Relaxed structures from a DFT study of the 1/2⟨110⟩ 60° dislocation in Ni (Fm-3m)

They can include metastable forms and reference structures, such as a clean host or a free molecule. Learned potentials proposed many of the starting structures, and made any amorphous part.

A clean dipole's atoms and cell (Ni210, net moment 135.2 μB), relaxed in RPBE:
210
Lattice="38.2256 0 -0.6284 1.0792 24.6475 0.621 0 0 2.5137" pbc="T T T"
Ni 17.964 1.045 -0.261
Ni 38.342 11.318 -0.294
Ni 26.924 0.786 -0.173
Ni 22.451 0.863 -0.231
Ni 23.952 2.865 -0.159
Ni 19.494 3.012 -0.188
Ni 36.95 9.19 -0.201
Ni 35.487 13.269 -0.217
Ni 31.409 0.824 -0.073
Ni 28.392 2.825 -0.105
Ni 25.445 4.883 -0.103
Ni 29.84 4.881 -0.07
Ni 21.034 4.992 -0.129
Ni 16.566 5.173 -0.138
Ni 26.927 6.919 -0.069
Ni 22.591 6.995 -0.084
Ni 31.262 6.957 -0.069
Ni 35.584 7.074 -0.109
Ni 18.293 7.161 -0.095
Ni 28.385 8.978 -0.055
Ni 32.673 9.05 -0.098
Ni 29.82 11.058 -0.059
Ni 34.082 11.155 -0.147
Ni 31.234 13.151 -0.076
Ni 32.628 15.245 -0.108
Ni 35.892 0.965 -0.004
Ni 32.833 2.896 -0.047
Ni 37.29 3.047 -0.003
Ni 34.231 4.978 -0.049
Ni 24.093 9.015 -0.047
Ni 19.825 9.168 -0.049
Ni 25.56 11.047 -0.022
Ni 21.305 11.178 -0.01
Ni 27.005 13.097 -0.004
Ni 22.77 13.187 0.026
Ni 28.42 15.18 0.01
Ni 24.226 15.196 0.061
Ni 20.021 15.402 0.08
Ni 25.666 17.228 0.112
Ni 29.782 17.293 0.053
Ni 21.548 17.405 0.128
Ni 2.979 9.37 0.242
Ni 28.143 19.349 0.189
Ni 23.457 19.402 0.17
Ni 20.482 21.563 0.229
Ni 25.01 21.383 0.256
Ni 29.582 21.381 0.342
Ni 22.017 23.529 0.308
Ni 1.636 7.25 0.386
Ni 32.747 19.41 0.37
Ni 26.518 23.402 0.355
Ni 31.041 23.417 0.474
Ni 0.428 5.13 0.621
Ni 34.158 21.453 0.564
Ni 35.562 23.531 0.605
Ni 2.169 1.144 0.685
Ni 3.574 3.222 0.726
Ni 37.303 19.545 0.668
Ni 38.667 21.628 0.663
Ni 6.69 1.258 0.816
Ni 11.214 1.272 0.934
Ni 8.15 3.294 0.947
Ni 4.985 5.264 0.92
Ni 36.094 17.425 0.903
Ni 24.688 0.808 1.049
Ni 20.21 0.947 1.009
Ni 15.715 1.145 0.982
Ni 12.721 3.29 1.034
Ni 36.213 11.23 1.042
Ni 37.614 13.357 0.954
Ni 34.751 15.305 1.046
Ni 29.165 0.792 1.132
Ni 26.172 2.831 1.122
Ni 21.727 2.927 1.081
Ni 17.249 3.11 1.06
Ni 23.243 4.925 1.139
Ni 18.812 5.077 1.122
Ni 9.589 5.325 1.101
Ni 14.275 5.271 1.12
Ni 37.731 7.154 1.101
Ni 34.814 9.112 1.117
Ni 33.358 13.2 1.12
Ni 33.649 0.885 1.223
Ni 30.613 2.847 1.184
Ni 35.057 2.965 1.232
Ni 27.644 4.868 1.171
Ni 32.034 4.92 1.199
Ni 36.435 5.049 1.22
Ni 24.757 6.943 1.181
Ni 29.096 6.925 1.191
Ni 33.426 7.008 1.175
Ni 20.433 7.069 1.166
Ni 16.182 7.269 1.162
Ni 7.948 7.381 1.235
Ni 12.064 7.446 1.177
Ni 26.239 8.98 1.208
Ni 30.53 9.004 1.186
Ni 21.953 9.08 1.208
Ni 17.709 9.271 1.209
Ni 13.504 9.478 1.228
Ni 27.691 11.036 1.221
Ni 23.43 11.097 1.243
Ni 31.95 11.099 1.161
Ni 29.118 13.117 1.224
Ni 30.519 15.212 1.22
Ni 31.874 17.307 1.218
Ni 38.141 1.054 1.28
Ni 9.31 9.494 1.278
Ni 19.187 11.279 1.251
Ni 14.96 11.486 1.263
Ni 10.725 11.577 1.293
Ni 24.887 13.118 1.272
Ni 20.656 13.287 1.29
Ni 16.426 13.495 1.299
Ni 7.91 13.617 1.348
Ni 12.17 13.627 1.311
Ni 26.325 15.159 1.298
Ni 22.125 15.291 1.33
Ni 17.905 15.506 1.338
Ni 9.345 15.697 1.344
Ni 13.637 15.658 1.336
Ni 3.5 19.697 1.338
Ni 4.898 21.778 1.336
Ni 1.839 23.71 1.294
Ni 5.102 9.429 1.396
Ni 6.496 11.523 1.364
Ni 3.648 13.519 1.436
Ni 5.057 15.624 1.387
Ni 23.62 17.291 1.379
Ni 27.712 17.255 1.35
Ni 19.438 17.512 1.384
Ni 2.147 17.601 1.397
Ni 6.468 17.718 1.358
Ni 15.14 17.679 1.373
Ni 10.803 17.755 1.358
Ni 25.805 19.343 1.429
Ni 21.165 19.5 1.427
Ni 16.697 19.682 1.418
Ni 7.891 19.794 1.359
Ni 12.286 19.791 1.393
Ni 9.339 21.849 1.394
Ni 13.779 21.809 1.448
Ni 6.323 23.85 1.362
Ni 3.75 7.342 1.49
Ni 2.244 11.405 1.506
Ni 0.781 15.485 1.489
Ni 30.445 19.376 1.495
Ni 27.292 21.363 1.543
Ni 22.74 21.461 1.496
Ni 18.238 21.662 1.477
Ni 15.28 23.81 1.52
Ni 10.807 23.888 1.463
Ni 0.853 9.281 1.603
Ni 24.267 23.446 1.584
Ni 19.767 23.628 1.551
Ni 31.872 21.407 1.698
Ni 28.775 23.398 1.659
Ni 35.053 19.464 1.833
Ni 33.306 23.458 1.81
Ni 1.31 3.136 1.916
Ni 36.422 21.539 1.887
Ni 37.816 23.621 1.895
Ni 4.425 1.217 1.993
Ni 2.679 5.21 1.97
Ni 8.957 1.276 2.145
Ni 5.86 3.268 2.106
Ni 38.225 17.521 2.073
Ni 13.464 1.228 2.219
Ni 36.877 15.394 2.199
Ni 14.991 3.212 2.307
Ni 10.44 3.312 2.26
Ni 7.287 5.299 2.308
Ni 33.98 17.333 2.311
Ni 11.928 5.331 2.374
Ni 14.11 7.383 2.424
Ni 10.018 7.42 2.452
Ni 15.605 9.383 2.473
Ni 11.405 9.515 2.504
Ni 17.074 11.386 2.513
Ni 12.843 11.556 2.531
Ni 5.856 7.367 2.584
Ni 7.211 9.463 2.582
Ni 8.612 11.558 2.579
Ni 18.543 13.394 2.552
Ni 5.78 13.576 2.641
Ni 10.039 13.638 2.582
Ni 14.301 13.577 2.56
Ni 15.777 15.593 2.594
Ni 7.201 15.67 2.617
Ni 11.492 15.694 2.594
Ni 17.298 17.605 2.637
Ni 4.305 17.667 2.628
Ni 8.634 17.749 2.612
Ni 12.973 17.731 2.622
Ni 1.296 19.626 2.583
Ni 5.697 19.755 2.604
Ni 10.087 19.807 2.632
Ni 2.674 21.71 2.571
Ni 7.119 21.827 2.619
Ni 4.082 23.79 2.58
Ni 4.372 11.475 2.682
Ni 2.916 15.562 2.686
Ni 18.919 19.597 2.681
Ni 14.488 19.749 2.664
Ni 16.004 21.747 2.722
Ni 11.559 21.843 2.681
Ni 8.566 23.883 2.671
Ni 1.517 13.445 2.76
Ni 17.521 23.726 2.794
Ni 13.044 23.866 2.754

A clean dipole's atoms and cell (Ni210, net moment 135.2 μB), relaxed in RPBE:
210
Lattice="38.2243 0 -0.6284 1.1312 24.6482 0.651 0 0 2.5137" pbc="T T T"
Ni 18.299 0.996 -0.264
Ni 22.783 0.833 -0.226
Ni 24.278 2.847 -0.15
Ni 19.825 2.968 -0.188
Ni 37.243 9.241 -0.238
Ni 34.378 11.199 -0.181
Ni 27.259 0.79 -0.15
Ni 31.742 0.861 -0.055
Ni 28.719 2.838 -0.089
Ni 25.763 4.875 -0.096
Ni 30.155 4.905 -0.066
Ni 21.357 4.956 -0.126
Ni 34.549 5.021 -0.052
Ni 27.235 6.924 -0.068
Ni 22.897 6.967 -0.081
Ni 31.567 6.989 -0.077
Ni 18.585 7.114 -0.096
Ni 35.884 7.12 -0.131
Ni 28.683 8.995 -0.063
Ni 32.971 9.088 -0.119
Ni 30.113 11.084 -0.077
Ni 31.527 13.181 -0.106
Ni 36.226 1.017 -0.002
Ni 33.158 2.938 -0.042
Ni 37.622 3.097 -0.001
Ni 24.392 8.996 -0.047
Ni 20.116 9.122 -0.049
Ni 25.855 11.042 -0.027
Ni 21.596 11.135 -0.01
Ni 23.059 13.148 0.024
Ni 27.291 13.112 -0.016
Ni 28.698 15.204 -0.011
Ni 30.056 17.305 0.01
Ni 24.506 15.173 0.056
Ni 25.91 17.247 0.111
Ni 21.816 17.342 0.134
Ni 23.902 19.366 0.181
Ni 28.566 19.37 0.23
Ni 20.872 21.51 0.248
Ni 1.925 7.304 0.328
Ni 25.417 21.372 0.29
Ni 22.406 23.484 0.337
Ni 29.996 21.398 0.423
Ni 26.911 23.402 0.404
Ni 33.178 19.441 0.54
Ni 0.761 5.178 0.636
Ni 34.556 21.506 0.631
Ni 31.442 23.44 0.551
Ni 35.952 23.586 0.644
Ni 2.505 1.189 0.689
Ni 37.668 19.594 0.705
Ni 39.041 21.678 0.691
Ni 7.03 1.275 0.831
Ni 3.921 3.258 0.754
Ni 11.547 1.26 0.933
Ni 37.911 13.41 0.913
Ni 36.393 17.486 0.85
Ni 20.544 0.902 1.009
Ni 16.05 1.099 0.977
Ni 8.501 3.308 0.961
Ni 13.067 3.262 1.032
Ni 5.342 5.291 0.974
Ni 36.508 11.281 1.003
Ni 35.048 15.359 0.985
Ni 25.019 0.797 1.062
Ni 26.498 2.828 1.136
Ni 22.055 2.894 1.085
Ni 17.585 3.062 1.058
Ni 23.563 4.902 1.144
Ni 19.142 5.033 1.121
Ni 14.637 5.228 1.114
Ni 9.957 5.336 1.102
Ni 38.026 7.206 1.066
Ni 35.11 9.158 1.087
Ni 32.245 11.133 1.136
Ni 33.654 13.241 1.077
Ni 32.157 17.314 1.121
Ni 29.502 0.81 1.16
Ni 33.982 0.933 1.231
Ni 30.938 2.877 1.194
Ni 35.385 3.013 1.233
Ni 27.961 4.876 1.178
Ni 32.35 4.956 1.199
Ni 36.757 5.097 1.219
Ni 25.065 6.931 1.184
Ni 29.402 6.945 1.188
Ni 20.734 7.03 1.167
Ni 33.729 7.048 1.16
Ni 16.461 7.217 1.158
Ni 8.22 7.401 1.21
Ni 12.32 7.431 1.167
Ni 22.25 9.046 1.209
Ni 26.538 8.98 1.205
Ni 30.828 9.033 1.173
Ni 17.995 9.22 1.207
Ni 13.786 9.441 1.22
Ni 23.724 11.069 1.241
Ni 27.984 11.051 1.211
Ni 29.405 13.14 1.204
Ni 30.802 15.232 1.185
Ni 9.59 9.511 1.262
Ni 19.475 11.227 1.25
Ni 15.249 11.443 1.261
Ni 6.788 11.547 1.343
Ni 11.017 11.577 1.284
Ni 25.177 13.106 1.266
Ni 20.944 13.233 1.29
Ni 16.718 13.449 1.3
Ni 8.211 13.635 1.338
Ni 12.47 13.612 1.309
Ni 22.406 15.236 1.329
Ni 26.602 15.175 1.287
Ni 18.198 15.457 1.343
Ni 13.945 15.634 1.342
Ni 9.658 15.705 1.345
Ni 27.97 17.287 1.338
Ni 2.221 23.758 1.322
Ni 4.036 7.373 1.416
Ni 5.391 9.456 1.36
Ni 3.949 13.556 1.411
Ni 5.368 15.655 1.376
Ni 23.868 17.249 1.382
Ni 19.731 17.46 1.393
Ni 2.468 17.642 1.389
Ni 15.462 17.649 1.384
Ni 6.795 17.742 1.362
Ni 11.132 17.752 1.367
Ni 21.57 19.449 1.437
Ni 17.06 19.645 1.43
Ni 3.849 19.733 1.353
Ni 8.239 19.809 1.374
Ni 12.637 19.779 1.408
Ni 5.264 21.811 1.358
Ni 9.703 21.856 1.417
Ni 6.701 23.877 1.395
Ni 2.54 11.449 1.467
Ni 1.085 15.533 1.459
Ni 26.253 19.35 1.45
Ni 23.139 21.417 1.52
Ni 18.618 21.615 1.494
Ni 14.147 21.786 1.467
Ni 15.659 23.776 1.543
Ni 11.184 23.887 1.491
Ni 1.146 9.333 1.558
Ni 30.865 19.396 1.587
Ni 27.706 21.378 1.594
Ni 24.657 23.422 1.62
Ni 20.154 23.578 1.575
Ni 29.175 23.411 1.725
Ni 32.285 21.43 1.806
Ni 0.252 1.106 1.909
Ni 1.648 3.185 1.925
Ni 35.442 19.513 1.921
Ni 36.806 21.594 1.926
Ni 33.699 23.502 1.865
Ni 38.201 23.674 1.926
Ni 4.763 1.248 2.006
Ni 3.03 5.248 2.027
Ni 6.21 3.288 2.136
Ni 38.537 17.57 2.05
Ni 13.798 1.194 2.216
Ni 9.293 1.282 2.151
Ni 38.636 11.37 2.179
Ni 37.175 15.45 2.154
Ni 34.269 17.389 2.212
Ni 15.333 3.166 2.304
Ni 10.789 3.312 2.264
Ni 7.642 5.317 2.325
Ni 35.783 13.322 2.25
Ni 32.922 15.279 2.349
Ni 16.907 5.126 2.372
Ni 12.31 5.314 2.37
Ni 14.373 7.334 2.417
Ni 10.278 7.44 2.438
Ni 6.136 7.38 2.533
Ni 15.887 9.332 2.468
Ni 11.686 9.51 2.493
Ni 17.361 11.335 2.512
Ni 13.134 11.532 2.526
Ni 7.494 9.482 2.558
Ni 8.902 11.574 2.564
Ni 18.832 13.341 2.552
Ni 14.598 13.544 2.561
Ni 6.081 13.604 2.624
Ni 10.34 13.642 2.577
Ni 20.306 15.344 2.596
Ni 16.078 15.556 2.6
Ni 7.512 15.692 2.612
Ni 11.803 15.686 2.598
Ni 17.609 17.563 2.647
Ni 4.63 17.7 2.627
Ni 13.3 17.714 2.633
Ni 8.963 17.761 2.619
Ni 1.651 19.669 2.603
Ni 6.044 19.782 2.618
Ni 10.436 19.809 2.648
Ni 3.043 21.752 2.594
Ni 7.483 21.848 2.642
Ni 4.461 23.829 2.609
Ni 3.272 9.411 2.707
Ni 4.667 11.508 2.652
Ni 1.817 13.491 2.727
Ni 3.225 15.602 2.666
Ni 19.296 19.551 2.692
Ni 14.843 19.723 2.678
Ni 16.377 21.71 2.739
Ni 11.924 21.836 2.703
Ni 8.944 23.895 2.704
Ni 17.904 23.681 2.816
Ni 13.42 23.848 2.778
